Relaxed point defects in SiMgLi4Te4I2 (C222)

Each is one defect in a periodic cell, named by the atoms that it adds and removes. Nearby atoms may have rearranged, and its site needn't be the most stable one. Unless it was free, the lattice is the bulk crystal's, which may come from another functional.

One Te vacancy (I8Li16Mg4Si4Te15, charge +2), loosely relaxed in r2SCAN+rVV10:
47
Lattice="3.0878 9.6098 6.1827 3.0878 -9.6098 6.1827 12.3512 0 0" pbc="T T T"
Si 6.145 -0.002 0
Te 4.66 -1.543 1.367
Te 7.549 1.544 1.4
Te 10.895 -1.555 1.455
Li 6.112 -3.161 3.047
Li 12.396 -3.246 3.071
Mg 9.13 0.025 3.091
Li 6.237 3.179 3.108
Li 12.342 3.373 3.299
Mg 3.61 -0.343 3.582
I 10.775 -4.832 4.525
I 7.792 4.842 4.545
I 4.575 -4.782 4.635
Te 10.961 1.495 4.613
I 13.972 4.952 4.636
Te 13.766 -1.526 4.686
Te 7.529 -1.53 4.763
Te 4.844 1.659 4.883
Li 6.461 -6.04 6.055
Li 9.281 -3.175 6.109
Si 12.345 0.007 6.126
Li 9.343 3.193 6.078
Li 12.26 -6.377 6.202
Li 15.401 -3.148 6.216
Li 15.393 3.235 6.217
Li 6.176 6.201 6.236
Li 12.222 6.349 6.227
Si 6.238 0.055 6.26
Te 10.959 -1.561 7.53
Te 13.695 1.581 7.542
Te 4.744 -1.468 7.622
Te 7.738 1.558 7.604
I 13.948 -4.87 7.749
I 10.744 4.755 7.826
I 7.824 -4.689 7.873
I 4.652 4.695 7.854
Li 6.216 -3.052 9.247
Li 12.418 -3.132 9.216
Mg 9.345 -0.014 9.185
Mg 15.289 0.011 9.169
Li 6.29 3.084 9.268
Li 12.263 3.082 9.316
Te 17.043 1.532 10.903
Te 13.766 -1.513 10.952
Te 10.806 1.505 11.015
Te 7.682 -1.482 11.053
Si 18.048 -0.43 11.918

One Te vacancy (I8Li16Mg4Si4Te15, charge +1, atomic moments summing to 0.5 μB), loosely relaxed in r2SCAN+rVV10:
47
Lattice="3.0878 9.6098 6.1827 3.0878 -9.6098 6.1827 12.3512 0 0" pbc="T T T"
Te 4.687 -1.566 1.347
Te 7.538 1.55 1.428
Te 10.873 -1.598 1.482
Li 12.379 -3.22 3.042
Mg 9.176 -0.025 3.028
Li 6.13 -3.162 3.051
Li 6.217 3.197 3.109
Li 12.341 3.347 3.248
Mg 3.604 -0.354 3.556
I 10.757 -4.807 4.529
I 7.805 4.839 4.54
I 4.566 -4.756 4.645
Te 10.986 1.466 4.6
I 13.961 4.931 4.603
Te 13.789 -1.563 4.732
Te 7.534 -1.513 4.76
Te 4.829 1.653 4.882
Li 6.488 -6.049 6
Li 9.346 3.15 6.037
Li 9.286 -3.144 6.115
Si 12.366 0.009 6.143
Si 9.248 -9.601 6.185
Li 12.231 -6.405 6.17
Li 15.397 3.269 6.224
Li 6.117 6.241 6.153
Li 15.438 -3.136 6.302
Si 6.243 0.064 6.263
Li 12.253 6.353 6.315
Te 13.731 1.576 7.548
Te 10.96 -1.543 7.551
Te 7.745 1.57 7.594
Te 4.788 -1.439 7.682
I 13.903 -4.864 7.755
I 7.805 -4.683 7.849
I 4.678 4.721 7.847
I 10.7 4.7 7.819
Li 12.437 -3.092 9.245
Mg 9.266 -0.057 9.229
Mg 15.395 0.137 9.268
Li 6.261 3.056 9.287
Li 12.29 3.082 9.298
Li 6.334 -2.976 9.365
Te 13.811 -1.486 10.97
Te 10.84 1.493 10.977
Te 17.06 1.61 10.969
Te 7.708 -1.389 11.151
Si 17.668 -0.758 11.556

One Mg vacancy (I8Li16Mg3Si4Te16, charge -2), relaxed in r2SCAN+rVV10:
47
Lattice="3.0878 9.6098 6.1827 3.0878 -9.6098 6.1827 12.3512 0 0" pbc="T T T"
Te 10.889 -1.534 1.387
Te 7.64 1.543 1.387
Te 4.701 -1.353 1.468
Te 1.484 1.353 1.459
Li 6.121 -3.003 3.044
Li 12.405 3.009 3.019
Li 12.409 -3.008 3.135
Mg 9.267 0.003 3.089
Li 6.128 3.008 3.159
I 4.644 -4.77 4.587
I 10.829 -4.764 4.563
I 13.903 4.742 4.569
I 7.69 4.799 4.578
Te 13.827 -1.358 4.711
Te 4.694 1.35 4.714
Te 7.645 -1.534 4.793
Te 10.891 1.546 4.79
Li 15.367 -3.082 6.122
Li 3.189 3.091 6.135
Li 12.362 6.407 6.142
Si 3.099 -9.567 6.196
Li 6.082 -6.517 6.222
Li 12.373 -6.408 6.16
Li 9.262 -3.205 6.218
Si 6.168 0.045 6.166
Si 12.36 -0.045 6.162
Li 9.248 3.205 6.204
Li 6.25 6.527 6.244
Si 9.259 9.566 6.195
Te 4.782 -1.552 7.606
Te 10.894 -1.53 7.644
Te 7.626 1.54 7.643
Te 13.755 1.551 7.596
I 7.719 -4.867 7.79
I 13.929 -4.812 7.785
I 4.623 4.836 7.775
I 10.792 4.853 7.799
Mg 15.449 0.005 9.207
Li 6.18 -3.166 9.271
Li 12.353 -3.146 9.272
Mg 9.261 0.006 9.334
Li 6.18 3.171 9.274
Li 12.356 3.15 9.268
Te 7.576 -1.552 10.938
Te 13.816 -1.531 10.897
Te 17.081 1.539 10.902
Te 10.953 1.556 10.94

One Mg vacancy (I8Li16Mg3Si4Te16, charge -1, atomic moments summing to 0.6 μB), relaxed in r2SCAN+rVV10:
47
Lattice="3.0878 9.6098 6.1827 3.0878 -9.6098 6.1827 12.3512 0 0" pbc="T T T"
Te 10.886 -1.557 1.386
Te 7.651 1.565 1.399
Te 4.67 -1.267 1.483
Te 1.506 1.273 1.467
Li 12.421 2.999 3.027
Li 6.077 -2.994 3.082
Li 12.456 -2.995 3.093
Mg 9.266 -0.005 3.088
Li 6.111 2.999 3.151
I 4.631 -4.792 4.607
I 10.88 -4.729 4.554
I 13.902 4.727 4.574
I 7.651 4.811 4.583
Te 13.864 -1.272 4.696
Te 4.674 1.271 4.709
Te 7.65 -1.56 4.79
Te 10.88 1.565 4.777
Li 15.391 -3.076 6.115
Li 3.166 3.083 6.13
Li 12.345 6.383 6.14
Si 9.267 -9.584 6.183
Li 6.102 -6.526 6.227
Li 12.389 -6.382 6.167
Li 9.277 -3.231 6.218
Si 6.181 -0.024 6.189
Si 12.353 0.023 6.174
Li 9.231 3.228 6.193
Si 3.088 9.591 6.17
Li 6.222 6.536 6.255
Te 4.767 -1.57 7.638
Te 10.933 -1.527 7.608
Te 7.607 1.526 7.611
Te 13.763 1.573 7.623
I 7.72 -4.885 7.785
I 13.959 -4.802 7.786
I 4.639 4.811 7.761
I 10.743 4.882 7.804
Mg 15.437 0.003 9.245
Li 6.182 -3.211 9.272
Li 12.35 -3.16 9.274
Mg 9.274 0.003 9.298
Li 6.183 3.156 9.275
Li 12.358 3.223 9.268
Te 7.592 -1.569 10.909
Te 13.774 -1.524 10.932
Te 17.098 1.53 10.929
Te 10.948 1.579 10.914

One Si vacancy (I8Li16Mg4Si3Te16, charge -3, atomic moments summing to 0.5 μB), relaxed in r2SCAN+rVV10:
47
Lattice="3.0878 9.6098 6.1827 3.0878 -9.6098 6.1827 12.3512 0 0" pbc="T T T"
Te 1.539 1.567 1.323
Te 4.799 -1.563 1.439
Te 10.735 -1.621 1.392
Te 7.559 1.538 1.449
Mg 3.037 0.083 2.947
Li 12.244 -3.036 2.978
Mg 9.302 -0.088 2.992
Li 12.505 3.08 2.974
Li 6.236 -3.126 3.13
Li 6.067 3.093 3.083
I 7.81 4.636 4.522
I 4.63 -4.778 4.581
I 10.769 -4.735 4.592
I 13.857 4.858 4.583
Te 13.81 -1.538 4.693
Te 10.958 1.53 4.679
Te 7.589 -1.46 4.807
Te 4.689 1.504 4.8
Li 12.296 -6.428 6.118
Si 12.395 0.012 6.104
Li 6.299 6.389 6.061
Li 6.235 -6.425 6.232
Li 3.088 -3.17 6.182
Li 9.262 -3.119 6.18
Li 9.26 3.016 6.175
Li 3.09 3.281 6.182
Si 9.268 9.604 6.18
Si 6.13 0.009 6.257
Li 12.229 6.371 6.305
Te 10.939 -1.464 7.554
Te 13.837 1.501 7.556
Te 4.712 -1.536 7.671
Te 7.568 1.529 7.676
I 13.9 -4.786 7.779
I 7.749 -4.725 7.784
I 10.705 4.623 7.84
I 4.678 4.867 7.765
Li 12.302 -3.126 9.231
Li 12.465 3.095 9.274
Li 6.28 -3.011 9.399
Mg 9.228 -0.082 9.366
Mg 15.493 0.094 9.418
Li 6.022 3.093 9.374
Te 13.737 -1.565 10.925
Te 10.974 1.538 10.908
Te 7.781 -1.582 11.002
Te 16.991 1.588 11.013

One interstitial I atom (I9Li16Mg4Si4Te16, charge +1), loosely relaxed in r2SCAN+rVV10:
49
Lattice="3.0878 9.6098 6.1827 3.0878 -9.6098 6.1827 12.3512 0 0" pbc="T T T"
Te 10.861 -1.48 1.305
Te 4.734 -1.397 1.323
Te 7.612 1.633 1.294
Te 1.349 1.59 1.498
Li 12.28 -3.085 2.96
Li 6.087 -3.033 3.033
Mg 9.279 0.091 2.983
Mg 3.004 -0.014 3.065
Li 6.234 3.116 3.083
Li 12.255 3.288 3.095
I 13.389 5.616 4.069
I 10.746 -4.784 4.368
I 7.755 4.808 4.516
Te 7.728 -1.556 4.597
I 4.791 -4.745 4.692
Te 13.713 -1.593 4.747
Te 4.783 1.459 4.66
Te 10.918 1.528 4.794
Li 12.239 -6.414 5.916
Si 6.275 -0.059 5.984
Li 6.312 6.518 6.04
Si 9.15 -9.398 6.1
Li 9.154 -3.367 6.071
Si 12.172 -0.198 6.139
Li 9.217 3.204 6.134
Si 3.1 -9.539 6.179
Li 15.375 -3.277 6.174
Li 12.024 6.687 6.151
Li 6.129 -6.365 6.358
I 14.056 3.254 6.396
Li 4.367 2.818 6.915
Te 4.895 -1.618 7.39
Te 7.537 1.548 7.483
I 13.711 -4.914 7.586
Te 10.695 -1.644 7.554
I 10.635 4.91 7.692
I 7.749 -4.835 7.879
Te 13.607 1.023 7.991
I 5.037 5.14 7.999
Li 12.307 -3.196 9.114
Li 12.199 3.238 9.148
Li 6.349 -2.999 9.187
Mg 9.205 0.093 9.23
Mg 15.877 -0.361 9.41
Li 6.424 3.225 9.389
Te 13.56 -1.306 10.715
Te 17.163 1.58 10.858
Te 10.755 1.735 10.921
Te 7.63 -1.446 10.955

One interstitial I atom (I9Li16Mg4Si4Te16, charge -1), relaxed in r2SCAN+rVV10:
49
Lattice="3.0878 9.6098 6.1827 3.0878 -9.6098 6.1827 12.3512 0 0" pbc="T T T"
Si 6.219 0.001 0.031
Te 11.056 -1.392 1.235
Te 4.722 -1.5 1.382
Te 1.499 1.631 1.374
Te 7.646 1.467 1.498
Mg 9.322 -0.137 3.044
Li 12.372 -3.294 3.096
Li 5.947 -3.179 3.143
Mg 3.015 -0.011 3.067
Li 12.311 3.033 3.057
Li 6.155 3.07 3.087
I 13.856 4.848 4.21
I 7.736 4.8 4.431
Te 13.771 -1.654 4.706
Te 7.537 -1.585 4.703
Te 10.942 1.391 4.72
I 4.621 -4.812 4.841
Te 4.653 1.544 4.769
I 10.795 -4.817 5.242
Li 9.167 3.058 5.933
Li 6.316 6.579 5.924
Si 3.133 -9.414 6.074
Si 6.117 -0.023 6.126
Li 6.318 -6.381 6.231
Si 12.338 -0.172 6.163
Li 15.439 3.403 6.212
Li 12.292 6.184 6.207
Li 12.452 -6.536 6.324
Li 15.363 -3.208 6.271
Li 9.085 -3.135 6.318
Te 13.719 1.342 7.547
Te 7.593 1.51 7.465
Te 10.858 -1.578 7.641
Te 4.716 -1.531 7.583
I 5.188 5.059 7.776
I 7.7 -4.8 7.916
I 13.891 -4.832 7.859
I 10.203 4.489 7.908
I 13.85 4.809 7.879
Mg 9.331 0.134 9.205
Li 6.407 3.217 9.24
Li 12.394 -3.09 9.264
Li 6.214 -3.004 9.252
Mg 15.439 -0.002 9.286
Li 12.383 3.235 9.368
Te 7.647 -1.366 10.841
Te 17.123 1.684 10.795
Te 13.828 -1.558 11.009
Te 11.002 1.554 10.972

One interstitial Te atom (I8Li16Mg4Si4Te17, charge -2), relaxed in r2SCAN+rVV10:
49
Lattice="3.0878 9.6098 6.1827 3.0878 -9.6098 6.1827 12.3512 0 0" pbc="T T T"
Te 11.098 -1.721 1.205
Te 4.68 -1.429 1.365
Te 7.706 1.433 1.439
Te 1.498 1.638 1.456
Mg 9.38 -0.313 2.936
Li 12.186 3.103 2.979
Li 12.306 -3.571 3.117
Mg 2.943 -0.049 3.118
Li 6.282 3.056 3.079
Li 5.833 -3.162 3.16
I 13.121 5.462 3.817
I 7.777 4.813 4.484
Te 10.952 1.264 4.636
Te 13.759 -1.802 4.699
Te 7.544 -1.622 4.672
Te 4.694 1.545 4.706
I 4.716 -4.849 4.994
I 10.431 -4.687 4.995
Li 12.095 -6.593 5.868
Li 9.295 3.02 5.894
Li 6.269 6.614 5.924
Si 6.161 -0.01 6.059
Si 9.246 -9.545 6.17
Si 15.366 -9.406 6.167
Si 12.34 -0.278 6.154
Li 6.389 -6.445 6.349
Li 12.108 6.106 6.328
Li 15.318 -3.321 6.426
Li 8.899 -3.133 6.486
Li 3.803 3.177 6.758
Te 7.66 1.505 7.416
Te 14.107 4.654 7.387
I 13.524 -5.106 7.549
Te 4.775 -1.498 7.522
Te 13.697 1.379 7.467
Te 10.832 -1.654 7.679
I 10.208 4.578 7.896
I 5.476 5.126 7.995
I 7.593 -4.831 8.17
Li 12.437 3.404 9.104
Li 12.493 -3.182 9.208
Mg 15.395 -0.023 9.22
Mg 9.344 0.119 9.217
Li 6.114 -2.928 9.415
Li 6.588 3.135 9.354
Te 17.085 1.67 10.667
Te 7.63 -1.292 10.884
Te 11.022 1.653 10.885
Te 13.768 -1.51 11.024

One interstitial Te atom (I8Li16Mg4Si4Te17, charge -1, atomic moments summing to 0.6 μB), loosely relaxed in r2SCAN+rVV10:
49
Lattice="3.0878 9.6098 6.1827 3.0878 -9.6098 6.1827 12.3512 0 0" pbc="T T T"
Te 10.931 -1.626 1.294
Te 4.68 -1.4 1.433
Te 7.647 1.526 1.388
Te 1.36 1.494 1.455
Li 12.247 -3.533 2.912
Li 12.114 3.155 2.891
Mg 9.319 -0.085 2.996
Li 6.272 3.093 3.099
Mg 2.943 -0.046 3.184
Li 5.874 -3.106 3.262
I 13.052 5.558 3.67
I 7.763 4.824 4.529
I 10.489 -4.658 4.743
Te 13.666 -1.738 4.715
Te 7.612 -1.539 4.687
Te 10.943 1.438 4.717
Te 4.711 1.569 4.713
I 4.735 -4.84 5.069
Li 12.064 -6.585 5.783
Li 9.255 3.118 6.043
Si 12.292 -0.186 6.149
Si 6.19 0.032 6.063
Li 6.335 6.552 6.052
Si 9.208 -9.532 6.181
Li 12.147 6.074 6.264
Li 6.305 -6.561 6.381
Li 15.265 -3.296 6.434
Li 8.998 -3.168 6.38
Li 4.18 3.197 6.81
Te 14.231 4.384 6.999
I 13.434 -5.093 7.49
Te 4.806 -1.492 7.471
Te 13.763 1.329 7.547
Te 7.62 1.549 7.501
Te 10.823 -1.605 7.661
I 10.306 4.712 7.937
I 7.648 -4.871 8.04
I 5.469 5.167 8.188
Li 12.46 3.372 8.999
Li 12.457 -3.172 9.202
Li 6.149 -3.024 9.28
Mg 15.45 -0.178 9.281
Mg 9.297 0.086 9.256
Li 6.562 3.097 9.542
Te 17.12 1.483 10.82
Te 7.642 -1.486 10.904
Te 10.979 1.655 10.877
Te 13.71 -1.526 11.05
Si 18.506 -0.019 12.339

I in place of one Mg atom (I9Li16Mg3Si4Te16, charge +1), relaxed in r2SCAN+rVV10:
48
Lattice="3.0878 9.6098 6.1827 3.0878 -9.6098 6.1827 12.3512 0 0" pbc="T T T"
Te 4.963 -1.66 1.138
Te 1.095 1.583 1.094
Te 10.819 -1.571 1.39
Te 7.632 1.589 1.423
I 2.532 -0.458 2.475
Li 12.271 -3.181 3.03
Mg 9.201 -0.014 3.102
Li 6.146 -3.081 3.242
Li 6.113 3.021 3.215
Li 12.373 3.177 3.206
I 7.763 4.768 4.489
I 4.64 -4.854 4.636
I 10.789 -4.821 4.573
I 13.966 4.751 4.64
Te 10.859 1.565 4.74
Te 7.667 -1.548 4.831
Te 4.774 1.356 4.823
Te 13.518 -1.611 4.958
Li 6.144 6.259 6.086
Li 6.305 -6.336 6.21
Li 12.362 -6.349 6.195
Li 9.291 -3.224 6.212
Li 3.2 -3.136 6.18
Si 6.249 0.029 6.245
Li 3.25 3.122 6.17
Li 9.235 3.235 6.205
Li 12.314 6.314 6.159
Si 12.224 0.122 6.277
Te 4.811 -1.543 7.644
Te 13.719 1.64 7.594
Te 10.92 -1.536 7.658
Te 7.706 1.528 7.676
I 14.008 -4.795 7.765
I 4.677 4.806 7.847
I 10.716 4.876 7.826
I 7.786 -4.83 7.853
Mg 15.387 -0.001 9.087
Li 6.157 -3.217 9.256
Li 12.421 -3.151 9.26
Mg 9.25 -0.036 9.34
Li 6.225 3.102 9.268
Li 12.267 3.198 9.285
Te 16.965 1.539 10.828
Te 7.556 -1.605 10.936
Te 13.865 -1.514 10.886
Te 10.913 1.535 10.96
Si 18.273 -0.139 12.146
Si 12.5 0.094 12.265

I in place of one Mg atom (I9Li16Mg3Si4Te16, charge -1), loosely relaxed in r2SCAN+rVV10:
48
Lattice="3.0878 9.6098 6.1827 3.0878 -9.6098 6.1827 12.3512 0 0" pbc="T T T"
Te 4.963 -1.639 1.187
Te 1.468 1.453 1.446
Te 7.67 1.589 1.368
Te 10.909 -1.468 1.459
Li 12.563 -3.036 2.931
Li 12.437 3.082 3.041
Li 6.218 -3.085 3.117
Mg 9.254 0.053 3.103
Li 6.194 3.137 3.081
I 2.766 -1.54 3.444
I 4.802 -4.96 4.549
I 10.805 -4.771 4.502
I 7.725 4.874 4.49
I 13.894 4.854 4.518
Te 4.81 1.459 4.618
Te 7.672 -1.497 4.781
Te 10.849 1.669 4.789
Te 13.146 -1.848 5.433
Li 3.136 3.099 5.93
Li 3.258 -3.2 6.012
Li 12.366 -6.346 6.119
Si 6.208 0.116 6.114
Si 15.414 -9.497 6.223
Li 9.319 -3.151 6.196
Li 9.195 3.336 6.201
Li 6.123 6.418 6.172
Li 12.403 6.482 6.157
Li 6.194 -6.484 6.329
Si 12.116 0.215 6.394
Te 4.757 -1.463 7.505
Te 7.643 1.591 7.617
Te 13.776 1.671 7.575
I 4.569 4.644 7.667
I 13.96 -4.846 7.782
I 7.754 -4.743 7.793
Te 10.731 -1.381 7.827
I 10.853 4.871 7.752
Li 6.153 -3.058 9.211
Li 12.409 -3.079 9.217
Mg 15.489 0.08 9.156
Li 6.18 3.152 9.254
Li 12.336 3.209 9.26
Mg 9.109 0.148 9.498
Te 13.898 -1.47 10.826
Te 17.072 1.584 10.898
Te 7.509 -1.514 10.994
Te 10.974 1.617 10.97
Si 12.463 0.047 12.279

I in place of one Mg atom (I9Li16Mg3Si4Te16, charge +2, atomic moments summing to 0.6 μB), relaxed in r2SCAN+rVV10:
48
Lattice="3.0878 9.6098 6.1827 3.0878 -9.6098 6.1827 12.3512 0 0" pbc="T T T"
Te 4.924 -1.696 1.119
Te 1.099 1.58 1.072
Te 10.8 -1.581 1.372
Te 7.506 1.529 1.554
I 2.478 -0.488 2.443
Li 12.244 -3.222 2.99
Mg 9.237 -0.035 3.126
Li 5.99 3.136 3.238
Li 12.367 3.173 3.162
Li 6.153 -3.044 3.264
I 7.734 4.739 4.488
I 10.828 -4.882 4.574
I 4.646 -4.825 4.644
I 13.95 4.73 4.628
Te 10.873 1.58 4.733
Te 4.822 1.145 4.836
Te 13.496 -1.663 4.932
Te 7.731 -1.566 4.903
Li 6.11 6.292 6.021
Li 3.376 3.22 6.067
Li 12.295 6.303 6.137
Li 6.297 -6.363 6.155
Li 9.381 -3.3 6.236
Li 3.208 -3.132 6.184
Si 12.248 0.109 6.23
Li 9.281 3.276 6.21
Li 12.28 -6.362 6.337
Si 6.398 -0.003 6.366
Te 13.827 1.633 7.462
Te 4.803 -1.477 7.665
Te 10.935 -1.495 7.661
Te 7.731 1.614 7.73
I 7.737 -4.822 7.807
I 14.007 -4.766 7.772
I 4.715 4.828 7.818
I 10.733 4.904 7.858
Mg 15.361 0.048 9.14
Li 6.111 -3.264 9.242
Li 12.352 3.193 9.186
Li 12.392 -3.171 9.257
Li 6.18 3.135 9.337
Mg 9.27 -0.014 9.364
Te 7.501 -1.581 10.878
Te 13.844 -1.506 10.891
Te 10.971 1.562 10.918
Te 16.899 1.584 10.899
Si 18.243 -0.128 12.145
Si 12.455 0.068 12.276

I in place of one Si atom (I9Li16Mg4Si3Te16, charge -1, atomic moments summing to 1.2 μB), relaxed in r2SCAN+rVV10:
48
Lattice="3.0878 9.6098 6.1827 3.0878 -9.6098 6.1827 12.3512 0 0" pbc="T T T"
Te 4.658 -1.507 1.407
Te 7.497 1.513 1.451
Te 10.596 -1.783 1.671
Te 1.778 2.11 1.89
Li 12.328 -3.159 3.112
Li 6.08 -3.088 3.121
Mg 9.142 -0.032 3.125
Li 6.102 3.113 3.121
Mg 3.206 0.172 3.15
Li 12.23 3.318 3.256
I 10.797 -4.896 4.545
I 7.937 4.561 4.504
I 4.59 -4.791 4.611
Te 13.849 -1.479 4.619
Te 10.861 1.518 4.718
I 13.818 4.937 4.708
Te 7.492 -1.509 4.84
Te 4.775 1.601 4.934
Li 9.314 -3.149 6.023
Si 12.399 0.016 6.043
Li 6.431 6.234 6.045
Li 3.068 -3.118 6.135
Li 6.276 -6.31 6.159
Li 15.421 3.318 6.248
I 4.025 9.539 6.184
Li 12.255 -6.385 6.309
Si 6.148 0.017 6.33
Li 9.274 3.023 6.299
Li 12.126 6.406 6.261
Te 11.015 -1.565 7.42
Te 13.728 1.564 7.524
I 7.891 -4.756 7.683
I 13.918 -4.721 7.744
Te 4.646 -1.504 7.677
I 4.707 4.942 7.729
Te 7.611 1.475 7.778
I 10.663 4.742 7.879
Li 6.043 -3.336 9.078
Li 12.308 -3.133 9.228
Mg 9.373 -0.182 9.175
Mg 15.333 0.084 9.29
Li 12.297 3.076 9.269
Li 6.093 3.192 9.265
Te 7.967 -2.137 10.443
Te 16.811 1.791 10.808
Te 13.695 -1.529 10.922
Te 10.834 1.477 10.91
Si 12.288 -0.003 12.356

Te in place of one Li atom (I8Li15Mg4Si4Te17, charge +1), loosely relaxed in r2SCAN+rVV10:
48
Lattice="3.0878 9.6098 6.1827 3.0878 -9.6098 6.1827 12.3512 0 0" pbc="T T T"
Te 4.746 -1.684 1.389
Te 7.58 1.437 1.355
Te 1.46 1.479 1.409
Te 11.027 -1.559 1.507
Mg 3.308 0.068 2.914
Mg 9.3 0.023 3.035
Li 6.26 3.188 2.984
Li 6.165 -3.271 3.094
Li 12.457 -3.238 3.135
Li 12.412 3.027 3.115
I 4.845 -5.118 4.449
I 13.867 4.804 4.51
I 10.797 -4.751 4.583
I 7.618 4.885 4.582
Te 7.617 -1.546 4.662
Te 13.731 -1.234 4.726
Te 4.778 1.622 4.682
Te 10.83 1.62 4.796
Li 12.208 -6.55 6.032
Si 6.333 0.139 5.978
Li 3.084 3.254 6.148
Li 6.255 -6.486 6.212
Li 9.259 -3.147 6.169
Li 9.223 3.403 6.193
Li 6.057 6.402 6.161
Li 12.465 6.423 6.225
Si 9.26 9.476 6.167
Si 3.098 9.575 6.175
Si 12.2 0.18 6.3
Te 15.096 -2.619 6.663
Te 7.664 1.551 7.549
Te 10.944 -1.539 7.622
Te 13.758 1.636 7.628
I 7.736 -4.771 7.736
Te 4.891 -1.178 7.673
I 4.653 4.738 7.808
I 10.909 4.844 7.753
I 13.539 -5.344 7.988
Li 6.136 -3.21 9.201
Li 12.408 -3.223 9.229
Mg 9.257 -0.02 9.281
Li 6.189 3.059 9.275
Mg 15.279 0.079 9.378
Li 12.283 3.166 9.358
Te 7.543 -1.566 10.874
Te 13.814 -1.649 10.953
Te 10.928 1.434 10.973
Te 17.102 1.496 10.96

Te in place of one Li atom (I8Li15Mg4Si4Te17, charge +3), loosely relaxed in r2SCAN+rVV10:
48
Lattice="3.0878 9.6098 6.1827 3.0878 -9.6098 6.1827 12.3512 0 0" pbc="T T T"
Si 6.085 -0.099 0.142
Te 7.536 1.54 1.383
Te 4.688 -1.637 1.526
Te 11.364 -1.139 1.53
Te 11.518 1.686 2.255
Li 6.123 -3.188 3.121
Mg 8.834 -0.118 3.14
Li 6.182 3.138 3.14
Mg 3.249 0.074 3.182
Li 12.429 -3.266 3.326
I 4.372 -4.683 4.398
I 7.71 4.891 4.498
I 10.767 -4.943 4.628
I 13.62 4.724 4.611
Te 13.809 -1.39 4.754
Te 7.484 -1.712 4.884
Te 10.645 1.379 4.928
Te 4.765 1.629 4.88
Li 6.237 -5.677 5.952
Li 12.464 -6.395 6.206
Li 9.338 -3.257 6.24
Li 3.157 -3.037 6.168
Si 6.17 0.007 6.206
Li 15.235 3.267 6.194
Li 9.328 3.626 6.158
Li 6.154 6.345 6.2
Li 12.406 6.463 6.249
Si 12.411 -0.049 6.319
Te 5.058 -8.078 7.046
Te 7.869 1.496 7.412
Te 11.065 -1.676 7.648
Te 4.711 -1.403 7.691
Te 13.594 1.632 7.743
I 4.493 4.841 7.734
I 14.09 -4.779 7.757
I 7.748 -4.762 7.885
I 10.882 4.924 7.902
Li 6.258 3.164 8.92
Mg 9.252 -0.203 9.132
Li 5.86 -3.359 9.228
Mg 15.364 0.115 9.314
Li 12.565 -3.212 9.363
Li 12.067 3.121 9.484
Te 7.616 -1.818 10.693
Te 17.282 1.593 10.793
Te 13.785 -1.457 11.048
Te 10.483 1.344 11.236
Si 6.448 -0.046 11.916

Te in place of one Li atom (I8Li15Mg4Si4Te17, charge -1), loosely relaxed in r2SCAN+rVV10:
48
Lattice="3.0878 9.6098 6.1827 3.0878 -9.6098 6.1827 12.3512 0 0" pbc="T T T"
Si 12.338 -0.028 0.031
Te 4.893 -1.633 1.265
Te 10.928 -1.585 1.432
Te 7.69 1.461 1.435
Te 1.487 1.405 1.464
Li 12.592 -3.352 2.968
Li 6.254 -3.159 3.069
Mg 3.184 -0.372 3.063
Li 6.172 3.016 3.098
Li 12.277 2.99 3.133
Mg 9.328 -0.019 3.205
I 5.02 -5.247 4.287
Te 2.533 -2.761 4.438
Te 12.913 -0.82 4.504
I 13.925 4.726 4.452
I 7.633 4.767 4.61
I 10.922 -4.704 4.679
Te 4.722 1.33 4.675
Te 7.655 -1.602 4.802
Te 10.684 1.722 5.034
Li 15.281 2.92 5.951
Li 12.486 6.417 6.037
Si 6.152 -0.111 6.214
Li 6.088 6.343 6.245
Li 6.229 -6.467 6.343
Li 12.395 -6.395 6.268
Li 9.361 -3.129 6.281
Li 9.081 3.412 6.465
Si 12.086 0.233 6.602
Te 4.649 -1.656 7.485
I 4.494 4.47 7.506
Te 7.501 1.481 7.648
I 11.023 4.916 7.737
I 7.805 -4.797 7.822
Te 13.764 1.654 7.812
I 13.895 -4.885 7.883
Te 10.801 -1.471 7.923
Li 6.15 -3.115 9.19
Mg 15.569 -0.021 9.214
Li 12.377 -3.233 9.342
Li 6.069 3.118 9.259
Mg 9.146 0.121 9.478
Li 12.366 3.298 9.459
Te 13.901 -1.552 10.841
Te 7.553 -1.581 10.979
Te 17.089 1.525 10.997
Te 10.99 1.564 11.04
Si 12.486 -0.05 12.301

Te in place of one Li atom (I8Li15Mg4Si4Te17, charge +2, atomic moments summing to 0.6 μB), loosely relaxed in r2SCAN+rVV10:
48
Lattice="3.0878 9.6098 6.1827 3.0878 -9.6098 6.1827 12.3512 0 0" pbc="T T T"
Si 6.137 -0.007 0.018
Te 4.685 -1.527 1.399
Te 7.569 1.58 1.359
Te 11.373 -0.994 1.661
Te 11.719 1.714 2.609
Li 6.056 -3.098 3.054
Mg 8.873 -0.102 3.074
Mg 3.138 0.11 3.059
Li 6.186 3.134 3.111
Li 12.457 -3.264 3.297
I 4.413 -4.705 4.369
I 7.718 4.852 4.534
I 13.65 4.683 4.637
I 10.85 -4.883 4.688
Te 7.505 -1.707 4.822
Te 13.758 -1.366 4.753
Te 4.763 1.561 4.797
Te 10.475 1.295 5.143
Li 6.346 -5.857 5.817
Li 3.082 -3.08 6.078
Li 15.304 3.189 6.135
Li 6.142 6.416 6.139
Si 6.138 -0.051 6.171
Li 12.562 -6.369 6.296
Li 9.305 -3.261 6.267
Li 9.223 3.555 6.302
Li 12.346 6.325 6.276
Si 12.335 -0.089 6.365
Te 4.925 -7.982 7.063
Te 7.719 1.441 7.506
Te 4.684 -1.514 7.6
Te 11.04 -1.732 7.736
Te 13.672 1.57 7.678
I 4.491 4.861 7.667
I 14.13 -4.688 7.788
I 7.688 -4.806 7.865
I 10.854 4.878 7.983
Li 6.16 3.178 8.975
Li 5.87 -3.345 9.244
Mg 9.265 -0.178 9.2
Mg 15.394 0.019 9.252
Li 12.595 -3.218 9.42
Li 12.306 3.127 9.433
Te 7.517 -1.717 10.746
Te 17.145 1.62 10.767
Te 10.758 1.437 10.968
Te 13.884 -1.49 11.083
Si 6.368 0.101 11.961
